Relaxed structures from a DFT study of Cl on O's site in a stack of monoclinic HfO2(001) between Ti3AlC(001) electrodes

They can include metastable forms and reference structures, such as a clean host or a free molecule. Learned potentials proposed many of the starting structures, and made any amorphous part.

A periodic cell (Al24C16ClHf60O119Ti56, net moment 0.9 μB), relaxed in r2SCAN:
276
Lattice="11.465 0 0 0.1213 11.555 0 -0.1703 -0.0264 27.0617" pbc="T T T"
Al 5.267 0.039 0.009
Ti 2.594 6.078 0.039
Al 8.377 8.841 0.012
Al 11.004 0.035 0.051
Al 8.287 3.097 0.227
Al 5.439 5.799 0.211
Al 2.54 8.814 0.179
Ti 1.066 1.581 1.822
Ti 3.896 1.585 1.846
Ti 6.874 10.22 1.822
Ti 1.113 4.422 1.87
Ti 9.714 7.326 1.928
C 2.457 0.124 1.954
C 8.203 0.111 2.02
Ti 6.745 1.523 2.009
C 11.105 3 2.04
Ti 3.923 4.413 2.025
Ti 1.062 7.279 2.049
Ti 6.901 7.37 1.985
C 5.427 8.769 1.98
C 11.165 8.777 2.021
Ti 4.04 10.25 2.006
Ti 9.716 10.201 1.97
Ti 9.664 1.547 2.053
C 5.371 3.003 2.079
Ti 9.737 4.491 2.134
C 2.534 5.886 2.102
C 8.277 5.891 2.075
Ti 3.997 7.314 2.132
Ti 1.129 10.234 2.07
Ti 6.828 4.454 2.229
Ti 8.114 0.015 4.095
Al 5.33 0.108 4.1
Al 11.067 0.123 4.078
Ti 2.523 0.225 4.063
Al 2.501 2.989 4.117
Al 8.245 2.974 4.146
Ti 11.231 3.041 4.132
Ti 11.063 8.693 4.121
Al 2.563 8.772 4.102
Al 8.295 8.779 4.12
Ti 5.534 8.866 4.085
Ti 5.268 2.899 4.159
Ti 2.444 5.767 4.171
Al 5.398 5.895 4.156
Al 11.138 5.888 4.162
Ti 8.343 6.007 4.21
Ti 1.129 10.22 6.035
Ti 9.662 1.526 6.107
Ti 6.831 4.43 6.139
Ti 3.975 7.338 6.116
C 2.464 0.106 6.165
C 8.202 0.099 6.173
C 11.092 2.986 6.231
Ti 3.914 4.407 6.249
Ti 9.742 4.492 6.211
C 5.426 8.781 6.16
C 11.15 8.769 6.237
Ti 9.707 10.185 6.192
Ti 4.067 10.283 6.185
Ti 6.712 1.468 6.261
Ti 1.08 1.577 6.271
C 5.379 2.985 6.253
C 2.531 5.89 6.275
Ti 1.051 7.274 6.271
Ti 6.888 7.37 6.254
Ti 3.899 1.556 6.369
Ti 1.109 4.407 6.44
C 8.253 5.889 6.392
Ti 6.899 10.188 6.395
Ti 9.676 7.367 6.473
Al 8.282 2.933 7.984
Al 2.582 8.871 7.996
Al 11.015 0.024 8.089
Al 5.388 5.862 8.051
Al 11.095 5.798 8.223
Ti 5.35 8.59 8.234
Al 5.275 0.077 8.323
Ti 8.238 0.271 8.282
Al 2.588 3.048 8.29
Ti 5.352 3.199 8.317
Ti 2.365 11.532 8.277
Ti 11.095 2.739 8.369
Ti 2.659 6.154 8.414
Ti 11.391 8.936 8.36
Al 8.394 9.014 8.469
Ti 8.233 5.46 8.555
O 10.138 5.656 9.848
O 3.574 3.215 9.906
O 2.447 0.733 10.013
O 7.956 1.026 10.114
O 5.651 8.276 10.116
O 11.379 8.319 10.231
O 0.225 2.396 10.322
O 5.243 11.514 10.259
O 7.454 4.757 10.469
O 2.631 6.727 10.454
Hf 9.572 7.481 10.47
Hf 6.347 6.437 10.809
Hf 1.807 8.478 10.937
Hf 4.027 1.569 11.027
Hf 10.934 4.138 11.002
Hf 8.779 10.971 11.014
Hf 7.744 2.851 11.128
Hf 3.2 4.925 11.223
Hf 0.831 0.633 11.253
Hf 5.391 9.806 11.333
O 5.801 2.494 11.523
O 10.347 0.196 11.667
O 1.232 4.711 11.691
O 7.985 7.163 11.728
O 3.462 9.46 11.687
O 9.592 3.087 12.144
O 5.089 5.349 12.067
O 7.268 10.061 12.2
O 2.742 0.803 12.447
Cl 9.767 8.988 12.545
O 1.249 10.311 12.529
O 8.084 0.913 12.641
O 3.528 3.183 12.555
O 10.444 5.516 12.609
O 0.854 7.749 12.621
O 5.702 7.878 12.646
O 0.47 1.701 13.033
O 7.384 3.86 13.066
O 5.092 10.881 13.141
O 2.874 5.984 13.153
Hf 5.415 3.557 13.445
Hf 9.96 1.232 13.5
Hf 0.817 5.872 13.527
Hf 7.5 8.143 13.52
Hf 3.122 10.502 13.53
Hf 9.101 4.58 13.874
Hf 4.465 6.831 13.939
Hf 6.901 11.513 13.915
Hf 2.22 2.257 13.98
Hf 0.272 9.197 14.035
O 5.813 1.739 14.259
O 1.288 4.034 14.34
O 8.198 6.416 14.296
O 3.536 8.626 14.311
O 10.637 11.023 14.346
O 9.995 2.888 14.836
O 5.455 5.16 14.84
O 7.785 9.782 14.837
O 3.106 0.538 14.984
O 0.968 7.438 15.079
O 8.484 0.787 15.188
O 3.901 3.118 15.179
O 10.802 5.448 15.196
O 6.225 7.742 15.209
O 1.719 10.048 15.235
O 10.368 8.807 15.611
O 8.082 4.277 15.735
O 1.145 1.922 15.785
O 5.912 11.214 15.795
O 3.599 6.577 15.863
Hf 4.801 1.432 16.133
Hf 0.238 3.763 16.13
Hf 7.157 6.057 16.142
Hf 9.517 10.663 16.098
Hf 2.623 8.327 16.226
Hf 8.553 2.451 16.516
Hf 1.66 0.141 16.617
Hf 3.988 4.713 16.568
Hf 10.904 7.058 16.581
Hf 6.341 9.385 16.569
O 6.541 2.173 16.894
O 1.977 4.48 16.923
O 4.344 9.121 16.933
O 8.884 6.73 16.971
O 11.24 11.297 16.969
O 10.43 2.717 17.472
O 5.887 5.033 17.519
O 8.238 9.652 17.506
O 3.56 0.407 17.568
O 1.338 7.331 17.612
O 8.844 0.566 17.773
O 4.271 2.859 17.78
O 11.184 5.196 17.814
O 6.624 7.5 17.813
O 2.082 9.793 17.864
O 1.278 1.125 18.422
O 8.179 3.498 18.353
O 10.525 8.155 18.357
O 5.975 10.356 18.427
O 3.637 5.683 18.468
Hf 10.722 0.835 18.748
Hf 6.18 3.161 18.735
Hf 1.623 5.455 18.788
Hf 8.519 7.793 18.782
Hf 3.974 10.085 18.809
Hf 3.031 1.825 19.201
Hf 9.896 4.186 19.161
Hf 5.367 6.475 19.202
Hf 0.794 8.765 19.229
Hf 7.715 11.097 19.174
O 6.652 1.349 19.535
O 2.02 3.583 19.519
O 4.363 8.239 19.553
O 11.382 10.605 19.635
O 9.075 6.043 19.678
O 10.78 2.506 20.044
O 3.919 0.143 20.165
O 6.295 4.781 20.169
O 1.69 7.084 20.174
O 8.598 9.419 20.156
O 9.27 0.416 20.37
O 4.708 2.745 20.352
O 7.039 7.362 20.419
O 0.155 5.032 20.457
O 2.481 9.648 20.556
O 8.806 3.859 20.953
O 11.155 8.418 21.02
O 6.667 10.813 21.012
O 1.983 1.487 21.089
O 4.391 6.186 21.077
Hf 5.554 1.016 21.344
Hf 1.018 3.31 21.349
Hf 7.938 5.666 21.443
Hf 10.307 10.297 21.409
Hf 3.417 7.948 21.453
Hf 9.255 2.056 21.723
Hf 4.872 4.331 21.801
Hf 0.251 6.644 21.835
Hf 7.121 9.005 21.832
Hf 2.482 11.23 21.936
O 2.817 3.961 22.117
O 7.298 1.647 22.229
O 5.109 8.748 22.212
O 0.527 10.899 22.393
O 11.148 2.281 22.515
O 9.745 5.966 22.512
O 2.122 6.864 22.691
O 4.257 0.041 22.791
O 6.698 4.645 22.837
O 9.08 9.231 22.767
O 9.572 0.236 22.944
O 5.046 2.462 22.896
O 7.441 7.202 22.974
O 0.553 4.731 23.137
O 2.86 9.344 23.3
O 8.873 3.151 23.576
O 11.337 7.771 23.618
O 4.447 5.311 23.677
O 6.795 10.083 23.678
O 1.95 0.713 23.881
Hf 2.497 4.884 23.93
Hf -0.056 0.853 23.979
Hf 6.986 2.55 24.088
Hf 9.324 7.385 24.058
Hf 4.816 9.794 24.116
Hf 3.785 1.591 24.326
Hf 10.316 4.309 24.287
Hf 6.149 6.18 24.431
Hf 8.659 10.678 24.378
Hf 1.626 8.152 24.506
O 5.34 7.982 24.871
O 7.629 0.821 24.959
O 2.657 3.208 25.019
O 8.185 5.974 25.018
O 11.14 2.607 25.056
O 2.249 6.399 25.182
O 5.363 2.375 25.308
O 10.574 11.239 25.313
O 9.051 8.864 25.419
O 4.303 11.457 25.414
Al 2.405 3.036 26.941
Ti 5.165 8.493 26.903
Ti 2.523 11.433 26.922
Ti 7.911 0.378 26.985
Ti 10.867 3.024 26.959
Ti 7.987 5.683 26.98
Al 10.887 5.82 26.954
Ti 11.03 8.722 26.979
Ti 5.455 3.103 27.057
